Relaxed structures from a DFT study of interstitial H near the interface of amorphous Al2O3 on amorphous InGaZnO4

They can include metastable forms and reference structures, such as a clean host or a free molecule. Learned potentials proposed many of the starting structures, and made any amorphous part.

A periodic cell (Al52Ga20HIn20O158Zn20, net moment 1 μB), relaxed in r2SCAN:
271
Lattice="11 0 0 0 11 0 0 0 25.6374" pbc="T T T"
O 7.552 9.454 0.198
O 0.27 9.884 0.19
Ga 8.241 3.675 0.336
In 2.511 3.894 0.484
Zn 6.914 0.234 0.608
Zn 3.522 0.542 0.672
O 5.694 7.138 0.654
In 3.549 7.448 1.036
In 9.399 9.033 0.994
Ga 5.655 5.248 1.073
O 8.954 5.242 1.082
O 1.365 7.681 1.104
O 5.865 3.158 1.202
In 10.926 6.096 1.168
O 3.804 5.328 1.28
O 3.344 9.783 1.532
Zn 10.864 2.859 1.633
O 0.361 0.946 1.682
O 3.027 2.177 1.652
O 8.957 2.582 1.687
Zn 1.468 9.605 1.785
O 0.895 4.393 2.161
O 5.871 0.26 2.317
O 9.607 7.487 2.482
O 8.812 10.463 2.482
Ga 5.812 2.072 2.628
O 6.356 5.464 2.857
Zn 8.427 5.736 2.947
Ga 10.38 0.236 3.028
O 4.238 7.622 3.038
Ga 2.757 2.009 3.447
O 0.419 9.683 3.447
In 4.207 9.8 3.443
Zn 8.786 2.764 3.616
O 0.995 6.655 3.642
O 4.538 2.647 3.871
Ga 10.717 7.947 3.894
Zn 4.945 4.641 3.991
Ga 1.294 4.817 3.951
In 7.329 10.772 4.001
O 2.874 0.321 4.107
O 7.078 1.938 4.054
O 9.34 4.488 4.221
Zn 2.814 7.059 4.212
In 5.973 7.212 4.251
O 5.991 9.266 4.336
O 10.088 1.37 4.419
O 1.55 2.971 4.428
O 3.162 5.146 4.548
O 7.876 6.797 4.97
O 2.888 8.779 5.043
Zn 1.578 10.179 5.04
Ga 5.553 2.397 5.514
O 6.134 4.151 5.563
Zn 0.01 3.128 5.746
O 10.539 8.215 5.676
O 8.366 10.232 5.758
O 5.804 0.556 5.887
O 0.826 5.004 5.887
In 8.284 4.864 5.978
O 5.001 6.822 6.116
H 4.907 0.183 6.174
In 9.78 0.631 6.403
In 2.718 4.145 6.453
In 8.576 8.169 6.498
O 3.97 2.388 6.596
O 9.334 2.778 6.684
Zn 0.254 6.651 6.717
O 0.775 10.803 6.719
In 3.779 8.295 6.883
O 3.845 10.442 7.141
Zn 2.516 1.041 7.154
O 1.298 2.655 7.277
O 9.408 6.323 7.343
Zn 5.638 5.475 7.412
O 1.679 7.769 7.614
In 6.721 10.801 7.67
O 7.076 8.759 7.829
O 7.382 4.56 7.856
Ga 0.794 9.399 7.97
O 3.998 4.553 8.057
O 8.614 0.567 8.177
O 6.121 1.91 8.493
In 8.109 2.68 8.507
Ga 4.434 2.756 8.533
O 10.135 9.148 8.744
Zn 8.557 5.631 9.011
O 4.19 8.421 8.973
Ga 3.911 10.325 9.036
O 3.339 1.239 9.113
In 0.35 3.152 9.075
O 5.914 6.194 9.305
O 1.986 9.837 9.368
O 9.472 3.881 9.619
Zn 2.291 7.707 9.607
O 0.037 1.203 9.719
In 6.283 8.209 9.691
O 5.735 10.467 9.653
O 1.878 3.997 10.093
In 9.44 10.988 10.078
Ga 10.029 7.959 10.218
Zn 1.741 0.517 10.25
O 8.364 7.11 10.272
O 4.652 3.436 10.386
Ga 4.735 5.321 10.379
O 0.554 6.994 10.439
Zn 6.115 1.299 10.487
O 8.062 1.561 10.572
O 3.256 6.483 10.773
Ga 3.019 3.037 11.265
O 9.804 9.414 11.402
In 9.176 2.873 11.738
In 1.341 5.428 11.66
O 2.268 1.458 11.794
O 3.374 9.39 11.881
Zn 7.569 6.31 11.977
Ga 4.252 7.562 12.007
O 5.9 8.567 11.95
O 10.971 3.759 12.149
O 5.485 5.986 12.051
O 5.262 1.252 12.206
O 8.152 4.564 12.421
Zn 4.965 10.381 12.436
O 2.934 4.288 12.576
O 10.154 1.147 12.795
Ga 0.98 1.313 13.096
Ga 9.812 8.941 13.184
O 8.306 7.766 13.25
Ga 2.276 9.12 13.354
Zn 4.423 4.973 13.478
O 3.276 7.346 13.528
O 0.559 8.261 13.477
Ga 5.96 2.055 13.676
O 0.661 5.601 13.717
O 7.817 2.21 13.784
Ga 6.697 8.47 13.775
Al 0.014 4.007 13.911
O 1.518 10.771 13.932
O 5.905 3.854 14.021
Al 7.771 4.09 14.078
O 6.247 10.223 14.068
O 1.012 2.632 14.348
Al 0.66 6.983 14.723
O 9.507 9.936 14.672
In 9.315 1.057 14.808
O 9.488 3.88 14.841
O 7.475 5.602 15.056
O 3.132 9.255 15.108
O 5.741 7.638 15.225
Al 3.674 7.532 15.343
O 5.32 1.471 15.358
O 4.153 5.719 15.38
O 10.221 7.243 15.681
Al 1.966 10.459 15.665
Al 6.179 10.952 15.675
O 2.006 6.795 15.796
O 3.079 3.423 15.852
Al 5.848 5.707 15.859
Al 1.405 2.551 16.111
Al 2.496 5.072 16.13
Al 8.646 6.502 16.082
O 7.819 0.31 16.229
Al 9.844 8.987 16.173
O 2.257 1.026 16.304
O 10.54 1.885 16.43
Al 4.603 2.77 16.413
O 0.707 4.281 16.378
O 8.184 8.253 16.378
O 0.508 9.668 16.38
Al 9.85 3.588 16.676
O 5.756 4.105 16.783
O 5.533 9.775 16.801
Al 6.511 8.239 16.942
O 8.079 2.793 17.218
O 8.913 5.136 17.209
O 3.982 7.694 17.308
O 6.642 6.412 17.379
Al 7.287 4.292 17.635
O 2.742 10.188 17.701
Al 7.898 1.149 17.779
O 4.305 1.935 17.925
O 2.602 5.229 17.897
Al 4.204 9.337 17.863
O 1.535 2.547 18.106
Al 1.009 9.591 18.087
Al 2.643 1.067 18.151
Al 2.753 6.901 18.344
O 10.283 3.486 18.522
Al 1.126 4.328 18.5
O 10.156 9.084 18.478
O 1.377 7.958 18.574
O 6.486 0.537 18.656
Al 10.886 1.79 18.698
O 6.741 8.513 18.723
O 9.324 0.8 18.751
O 0.09 5.755 18.825
O 0.853 0.188 18.853
Al 9.449 5.041 19.207
Al 7.193 6.792 19.15
Al 10.686 7.427 19.249
O 7.454 4.734 19.336
O 8.929 6.836 19.336
Al 5.115 1.514 19.474
O 4.551 9.354 19.642
Al 9.471 10.279 19.635
Al 6.379 9.975 19.801
O 3.342 0.889 19.889
O 3.453 6.765 19.962
O 1.818 4.268 20.302
O 5.941 6.389 20.352
O 0.418 1.888 20.485
O 5.977 2.802 20.45
O 7.993 10.172 20.515
Al 0.957 0.174 20.731
Al 6.137 4.621 20.781
Al 4.84 7.764 20.751
O 2.065 9.746 20.84
O 5.566 0.352 20.886
O 9.763 4.7 20.931
Al 3.748 10.47 20.948
Al 2.926 5.462 21.023
O 0.107 7.454 20.975
O 10.439 10.314 21.068
Al 1.282 3.022 21.443
O 6.195 8.776 21.468
O 4.351 4.56 21.616
Al 6.579 1.659 21.816
Al 0.057 5.763 21.797
Al 1.662 8.152 21.755
O 3.61 8.25 22.01
O 1.825 6.27 22.149
Al 7.584 9.611 22.14
O 8.25 2.325 22.224
O 7.172 4.84 22.297
Al 8.858 4.185 22.375
O 0.984 0.418 22.544
O 2.667 2.449 22.47
O 0.427 3.971 22.632
O 3.852 10.93 22.756
Al 4.115 3.362 22.907
Al 10.594 10.2 22.864
O 6.973 0.09 23.018
O 9.042 9.048 22.991
O 5.592 2.401 23.12
O 9.776 5.912 23.075
Al 2.451 0.855 23.293
O 0.748 8.813 23.253
O 5.009 6.409 23.601
Al 4.131 7.88 23.626
Al 6.557 5.719 23.715
Al 9.255 7.426 23.747
Al 5.329 10.8 23.736
Al 8.689 1.708 23.843
O 9.971 0.507 24.166
O 9.276 3.523 24.19
O 7.564 7.121 24.199
Al 0.054 3.939 24.32
O 5.34 9.095 24.251
O 4.02 3.436 24.683
O 2.807 8.007 24.744
O 2.13 0.562 24.957
Al 5.685 2.629 25.015
Al 1.024 8.345 24.985
O 6.638 4.548 25.093
O 5.173 0.793 25.216
O 7.487 1.927 25.158
O 0.967 5.141 25.203
O 10.249 7.619 25.206
Al 6.536 8.184 25.199
O 0.517 2.575 25.341
Al 0.415 0.731 25.466

A periodic cell (Al52Ga20HIn20O158Zn20, net moment 1 μB), relaxed in r2SCAN:
271
Lattice="11 0 0 0 11 0 0 0 25.6374" pbc="T T T"
O 7.574 9.47 0.204
O 0.28 9.901 0.209
Ga 8.298 3.752 0.311
In 2.564 3.925 0.484
Zn 6.944 0.244 0.65
Zn 3.549 0.543 0.672
O 5.718 7.16 0.665
In 3.571 7.487 1.046
In 9.412 9.066 1.035
Ga 5.683 5.269 1.091
O 8.969 5.311 1.128
O 1.386 7.707 1.103
O 5.836 3.198 1.177
In 10.949 6.131 1.174
O 3.828 5.37 1.284
O 3.353 9.787 1.536
O 3.057 2.188 1.648
O 9.077 2.631 1.577
Zn 10.977 2.866 1.619
O 0.416 0.948 1.708
Zn 1.478 9.628 1.809
O 0.942 4.429 2.163
O 5.819 0.266 2.312
O 9.648 7.534 2.534
O 8.814 10.559 2.456
Ga 5.811 2.092 2.587
O 6.387 5.483 2.88
Zn 8.477 5.79 3.009
Ga 10.389 0.272 3.055
O 4.281 7.677 3.056
Ga 2.817 1.999 3.446
In 4.317 9.847 3.408
Zn 8.842 2.829 3.478
O 0.435 9.715 3.484
O 1.063 6.714 3.632
O 7.174 2.019 3.831
O 4.579 2.637 3.894
Ga 1.372 4.869 3.925
Zn 5.011 4.636 4.034
Ga 10.76 7.975 3.953
O 2.943 0.307 4.109
In 7.374 10.874 4.1
Zn 2.864 7.123 4.232
In 6.038 7.251 4.247
O 9.399 4.473 4.266
O 6.075 9.298 4.343
O 10.147 1.453 4.431
O 1.653 2.996 4.438
O 3.219 5.189 4.534
O 7.935 6.769 4.976
Zn 1.641 10.177 5.019
O 2.976 8.803 5.168
Ga 5.572 2.318 5.547
Zn 10.923 3.171 5.605
O 6.132 4.085 5.604
O 8.692 10.086 5.554
O 0.842 4.988 5.809
O 10.662 8.156 5.76
O 6.314 0.708 5.868
In 8.274 4.825 5.998
O 5.104 6.754 6.105
In 2.715 4.029 6.332
In 9.754 0.639 6.408
In 8.647 8.167 6.529
H 4.261 10.904 6.527
O 3.921 2.178 6.589
Zn 0.266 6.544 6.74
O 0.844 10.79 6.723
O 9.354 2.765 6.753
In 3.824 8.099 6.943
O 1.194 2.741 7.239
O 4.359 10.237 7.228
Zn 2.248 1.132 7.272
Zn 5.631 5.356 7.398
O 9.41 6.268 7.368
O 1.715 7.655 7.635
In 6.55 10.777 7.69
O 7.12 8.768 7.846
O 7.372 4.502 7.878
Ga 0.783 9.283 7.872
O 3.962 4.439 7.951
O 8.521 0.493 8.138
In 8.059 2.611 8.512
Ga 4.376 2.676 8.51
O 6.055 1.86 8.576
O 10.128 9.073 8.668
O 3.262 1.112 9.02
In 0.253 3.172 9.033
Zn 8.537 5.577 9.026
O 4.176 8.358 9.007
Ga 3.88 10.233 9.18
O 5.846 6.139 9.281
O 1.959 9.772 9.302
O 10.986 1.165 9.569
Zn 2.237 7.627 9.619
O 9.405 3.846 9.667
In 6.305 8.145 9.678
O 5.681 10.411 9.778
In 9.392 10.952 10.01
O 1.79 3.963 10.089
Zn 1.638 0.455 10.189
Ga 9.994 7.923 10.172
O 8.32 7.082 10.26
O 4.547 3.393 10.354
Ga 4.701 5.271 10.394
O 0.497 6.936 10.421
Zn 6.107 1.279 10.53
O 8.055 1.531 10.569
O 3.215 6.427 10.785
Ga 2.932 3.013 11.261
O 9.789 9.39 11.341
O 2.203 1.404 11.713
In 1.259 5.373 11.665
In 9.165 2.842 11.769
O 3.378 9.365 11.821
O 5.455 5.929 12.047
Zn 7.56 6.29 11.993
Ga 4.24 7.517 11.989
O 5.897 8.501 11.966
O 5.216 1.232 12.221
O 10.955 3.699 12.242
O 8.117 4.539 12.417
Zn 4.998 10.336 12.387
O 2.886 4.245 12.588
O 10.127 1.069 12.763
Ga 0.947 1.267 13.05
Ga 9.812 8.951 13.137
O 8.314 7.761 13.236
Ga 2.295 9.113 13.326
O 0.559 8.272 13.443
Zn 4.392 4.918 13.477
O 3.27 7.353 13.516
Ga 5.94 2.027 13.679
O 7.798 2.177 13.75
O 0.609 5.613 13.683
Ga 6.701 8.45 13.776
O 1.543 10.753 13.906
O 5.888 3.826 14.038
Al 0.059 3.994 14.04
Al 7.753 4.064 14.073
O 6.255 10.206 14.06
O 1.005 2.53 14.334
O 9.508 9.937 14.636
Al 0.657 6.993 14.686
In 9.317 1.062 14.793
O 9.447 3.803 14.841
O 7.477 5.589 15.045
O 3.144 9.248 15.099
O 5.746 7.62 15.226
Al 3.669 7.523 15.333
O 5.323 1.454 15.37
O 4.145 5.71 15.363
Al 1.973 10.45 15.645
O 10.222 7.244 15.654
Al 6.188 10.936 15.669
O 3.086 3.414 15.833
Al 5.844 5.704 15.846
O 1.998 6.792 15.765
Al 1.422 2.53 16.084
O 0.678 4.27 16.119
Al 2.466 5.059 16.092
Al 8.649 6.501 16.064
Al 9.848 8.986 16.124
O 7.829 0.313 16.22
O 2.268 1.01 16.305
Al 4.61 2.769 16.408
O 8.191 8.255 16.363
O 0.506 9.669 16.367
O 10.548 1.873 16.467
Al 9.84 3.579 16.665
O 5.758 4.108 16.784
O 5.541 9.761 16.796
Al 6.522 8.231 16.937
O 8.085 2.803 17.233
O 8.932 5.142 17.196
O 3.978 7.675 17.298
O 6.66 6.403 17.372
Al 7.294 4.311 17.629
O 2.75 10.177 17.7
Al 7.902 1.15 17.774
O 4.31 1.944 17.926
O 2.542 5.216 17.863
Al 4.207 9.32 17.854
Al 2.651 1.065 18.143
O 1.55 2.581 18.064
Al 1.012 9.593 18.076
Al 2.744 6.884 18.331
O 10.323 3.51 18.498
O 10.179 9.096 18.504
O 6.49 0.536 18.645
Al 10.892 1.79 18.64
Al 1.158 4.311 18.621
O 1.383 7.957 18.561
O 9.329 0.809 18.749
O 6.752 8.509 18.717
O 0.875 0.207 18.827
O 0.119 5.753 18.863
Al 7.21 6.792 19.148
Al 9.463 5.049 19.205
O 7.476 4.743 19.333
O 8.948 6.841 19.324
Al 10.702 7.439 19.256
Al 5.127 1.52 19.47
O 4.559 9.35 19.635
Al 9.481 10.293 19.64
Al 6.387 9.975 19.794
O 3.345 0.897 19.885
O 3.464 6.746 19.944
O 1.868 4.252 20.336
O 5.955 6.391 20.347
O 0.445 1.914 20.446
O 5.998 2.805 20.449
O 8 10.176 20.51
Al 0.976 0.198 20.713
Al 4.85 7.766 20.74
Al 6.158 4.625 20.786
O 2.075 9.759 20.839
O 5.573 0.357 20.876
O 9.778 4.709 20.932
Al 3.762 10.478 20.942
Al 2.951 5.475 21.049
O 0.116 7.476 20.984
O 10.454 10.35 21.066
Al 1.296 3.004 21.468
O 6.205 8.779 21.459
O 4.378 4.57 21.623
Al 6.601 1.659 21.819
Al 0.062 5.783 21.803
Al 1.67 8.172 21.762
O 3.619 8.241 22.002
Al 7.593 9.614 22.137
O 8.271 2.338 22.243
O 1.829 6.28 22.15
O 7.192 4.853 22.299
Al 8.878 4.196 22.382
O 1.002 0.462 22.526
O 2.693 2.455 22.485
O 0.437 3.977 22.632
O 3.87 10.929 22.751
Al 4.143 3.369 22.91
Al 10.609 10.233 22.861
O 6.982 0.096 23.006
O 9.062 9.07 22.984
O 5.615 2.407 23.119
O 9.785 5.938 23.075
Al 2.473 0.855 23.297
O 0.766 8.849 23.259
O 5.026 6.419 23.602
Al 4.148 7.89 23.625
Al 6.58 5.742 23.715
Al 5.346 10.809 23.74
Al 9.274 7.454 23.756
Al 8.708 1.724 23.867
O 9.998 0.527 24.17
O 9.31 3.545 24.201
O 7.579 7.15 24.192
Al 0.097 3.936 24.326
O 5.358 9.104 24.25
O 4.054 3.462 24.678
O 2.823 8.023 24.741
O 2.153 0.534 24.954
Al 5.712 2.635 25.016
Al 1.041 8.377 24.994
O 6.692 4.587 25.1
O 5.191 0.804 25.214
O 7.499 1.942 25.167
O 0.985 5.148 25.213
O 10.263 7.647 25.218
Al 6.557 8.203 25.206
O 0.585 2.57 25.325
Al 0.445 0.733 25.48

A periodic cell (Al52Ga20HIn20O158Zn20, charge -1), relaxed in r2SCAN:
271
Lattice="11 0 0 0 11 0 0 0 25.6374" pbc="T T T"
O 7.596 9.489 0.219
Ga 8.293 3.79 0.321
O 0.322 9.953 0.276
In 2.561 3.962 0.462
O 5.709 7.178 0.64
Zn 6.997 0.279 0.677
Zn 3.57 0.537 0.667
In 3.558 7.489 1.047
Ga 5.688 5.301 1.075
O 8.973 5.368 1.085
In 9.444 9.118 1.074
O 5.86 3.236 1.166
In 10.964 6.184 1.198
O 1.393 7.766 1.158
O 3.835 5.378 1.3
O 3.468 9.688 1.366
O 3.133 2.252 1.576
O 9.057 2.7 1.612
O 0.368 1.02 1.739
Zn 10.96 2.937 1.655
Zn 1.583 9.784 1.908
O 0.932 4.501 2.175
O 5.834 0.301 2.311
O 8.783 10.642 2.443
O 9.64 7.564 2.547
Ga 5.742 2.127 2.567
O 6.366 5.542 2.859
Zn 8.432 5.835 2.954
Ga 10.372 0.303 3.103
O 4.254 7.649 3.091
In 4.304 9.828 3.32
O 2.7 0.164 3.426
Ga 2.777 1.985 3.357
Zn 8.832 2.875 3.525
O 0.39 9.748 3.526
O 1.034 6.713 3.723
O 7.112 2.114 3.82
O 4.529 2.613 3.915
Zn 4.934 4.674 3.958
Ga 1.324 4.858 3.989
Ga 10.746 8.018 3.982
In 7.342 10.933 4.109
O 9.328 4.57 4.232
O 1.574 2.97 4.294
Zn 2.823 7.164 4.302
In 5.988 7.296 4.298
O 6.003 9.374 4.376
O 10.053 1.474 4.485
O 3.182 5.193 4.606
O 7.874 6.872 5.008
O 2.952 8.906 5.13
Zn 1.703 10.393 5.084
Ga 5.741 2.459 5.503
O 6.164 4.273 5.489
O 8.666 10.03 5.46
H 2.445 0.847 5.558
Zn 0.205 2.873 5.724
O 10.572 8.056 5.776
O 0.84 4.896 5.9
O 6.591 0.917 5.956
In 8.281 4.965 5.96
O 5.016 6.835 6.141
In 9.671 0.527 6.454
In 2.805 4.159 6.493
In 8.611 8.209 6.574
O 4.235 2.506 6.675
Zn 0.233 6.505 6.743
O 0.555 10.643 6.724
In 3.844 8.321 6.938
O 9.716 2.623 7.03
Zn 2.865 1.008 7.066
O 1.523 2.646 7.276
Zn 5.659 5.413 7.356
O 9.348 6.274 7.411
O 4.267 10.372 7.352
O 1.695 7.665 7.62
In 6.369 10.819 7.687
O 7.389 4.386 7.774
O 7.039 8.805 7.828
Ga 0.735 9.27 7.892
O 8.417 0.406 8.168
O 4.014 4.607 8.177
In 8.09 2.54 8.531
Ga 4.44 2.739 8.613
O 6.082 1.861 8.708
O 10.076 9.03 8.714
In 0.216 3.096 8.838
Zn 8.432 5.521 9.038
O 3.327 1.164 9.062
O 4.17 8.296 9.059
Ga 3.873 10.201 9.226
O 5.983 6.112 9.263
O 1.94 9.779 9.307
Zn 2.221 7.613 9.585
O 10.913 1.19 9.652
O 9.395 3.831 9.666
In 6.297 8.149 9.677
O 5.674 10.361 9.888
Zn 1.646 0.554 10.05
O 1.684 3.925 10.05
In 9.376 10.895 9.995
Ga 4.638 5.29 10.22
Ga 9.96 7.883 10.203
O 8.297 7.055 10.278
O 4.525 3.413 10.428
O 0.479 6.931 10.427
Zn 6.136 1.241 10.594
O 8.079 1.476 10.611
O 3.179 6.399 10.755
Ga 2.861 3.023 11.229
O 9.735 9.362 11.359
In 1.201 5.337 11.632
O 2.185 1.39 11.681
In 9.208 2.828 11.722
O 3.391 9.333 11.807
O 5.42 5.899 11.965
Zn 7.495 6.242 11.975
Ga 4.225 7.476 11.961
O 5.903 8.451 11.983
O 5.215 1.203 12.257
O 10.967 3.662 12.275
Zn 5.027 10.299 12.342
O 8.128 4.51 12.409
O 2.814 4.229 12.591
O 10.122 1.055 12.789
Ga 0.947 1.26 13.024
Ga 9.797 8.93 13.149
O 8.317 7.718 13.259
Ga 2.304 9.107 13.309
Zn 4.381 4.885 13.393
O 0.558 8.276 13.441
O 3.269 7.344 13.504
Ga 5.93 2.021 13.696
O 0.565 5.612 13.668
O 7.781 2.163 13.788
Ga 6.704 8.425 13.774
O 1.559 10.748 13.893
O 5.877 3.83 14.028
Al 0.073 3.978 14.061
Al 7.763 4.035 14.064
O 6.274 10.18 14.065
O 0.999 2.493 14.349
O 9.505 9.925 14.646
Al 0.661 6.986 14.67
In 9.325 1.059 14.794
O 9.451 3.78 14.853
O 7.483 5.559 15.046
O 3.138 9.23 15.102
O 5.748 7.593 15.226
O 4.14 5.689 15.34
Al 3.667 7.504 15.318
O 5.326 1.436 15.387
Al 1.967 10.441 15.627
O 10.234 7.24 15.654
Al 6.204 10.919 15.665
O 3.089 3.394 15.844
Al 5.838 5.672 15.82
O 1.998 6.776 15.753
Al 8.663 6.487 16.042
Al 1.428 2.515 16.09
O 0.686 4.26 16.1
Al 2.477 5.046 16.083
Al 9.85 8.975 16.124
O 7.838 0.308 16.232
O 2.265 0.989 16.319
Al 4.612 2.75 16.419
O 8.195 8.232 16.371
O 0.507 9.666 16.374
O 10.553 1.867 16.5
Al 9.838 3.573 16.671
O 5.757 4.09 16.782
O 5.549 9.744 16.793
Al 6.519 8.203 16.931
O 8.088 2.808 17.248
O 8.944 5.146 17.197
O 3.98 7.665 17.296
O 6.652 6.375 17.373
Al 7.294 4.326 17.623
O 2.759 10.168 17.727
Al 7.904 1.153 17.781
O 4.309 1.932 17.941
O 2.541 5.213 17.859
Al 4.215 9.31 17.854
O 1.558 2.581 18.069
Al 1.02 9.592 18.082
Al 2.652 1.053 18.156
Al 2.748 6.88 18.331
O 10.332 3.519 18.505
O 10.189 9.1 18.524
Al 10.894 1.792 18.629
Al 1.166 4.309 18.633
O 1.386 7.954 18.566
O 6.493 0.529 18.651
O 6.751 8.496 18.713
O 0.877 0.209 18.833
O 9.329 0.817 18.762
O 0.131 5.756 18.887
Al 7.215 6.786 19.146
Al 9.471 5.053 19.213
O 7.486 4.742 19.335
O 8.954 6.842 19.33
Al 10.707 7.444 19.271
Al 5.129 1.51 19.482
O 4.567 9.346 19.639
Al 9.491 10.302 19.652
Al 6.393 9.965 19.796
O 3.344 0.892 19.904
O 3.473 6.747 19.945
O 1.879 4.253 20.343
O 5.961 6.388 20.346
O 0.45 1.929 20.444
O 6.009 2.8 20.453
O 8.006 10.171 20.511
Al 0.983 0.215 20.718
Al 4.859 7.764 20.746
Al 6.166 4.624 20.785
O 5.578 0.35 20.884
O 9.782 4.724 20.947
O 2.068 9.767 20.852
O 0.113 7.495 21.002
Al 3.763 10.466 20.959
Al 2.957 5.481 21.051
O 10.456 10.376 21.082
Al 1.299 3.011 21.478
O 6.219 8.773 21.458
O 4.388 4.573 21.611
Al 6.612 1.655 21.825
Al 0.066 5.801 21.818
Al 1.668 8.191 21.788
O 3.628 8.27 22.002
O 1.838 6.296 22.148
Al 7.6 9.618 22.142
O 8.281 2.343 22.25
O 7.201 4.864 22.297
Al 8.88 4.201 22.389
O 1.008 0.493 22.53
O 2.703 2.473 22.491
O 0.447 3.995 22.642
O 3.871 10.943 22.767
Al 4.158 3.382 22.904
Al 10.618 10.261 22.877
O 6.985 0.1 23.005
O 9.072 9.094 22.994
O 5.626 2.415 23.116
O 9.803 5.964 23.099
Al 2.477 0.877 23.309
O 0.774 8.887 23.288
O 5.036 6.436 23.559
Al 4.149 7.901 23.63
Al 6.593 5.772 23.705
Al 9.292 7.484 23.781
Al 5.354 10.825 23.752
Al 8.727 1.752 23.881
O 10.011 0.55 24.192
O 9.312 3.569 24.198
O 7.587 7.18 24.19
O 5.364 9.117 24.249
Al 0.093 3.98 24.337
O 4.074 3.506 24.663
O 2.804 7.98 24.721
O 2.15 0.584 24.969
Al 5.72 2.657 25.014
Al 1.059 8.43 25.045
O 6.701 4.616 25.087
O 5.212 0.829 25.216
O 7.515 1.964 25.173
O 0.99 5.193 25.215
O 10.277 7.705 25.24
Al 6.57 8.234 25.214
O 0.574 2.618 25.347
Al 0.447 0.78 25.521
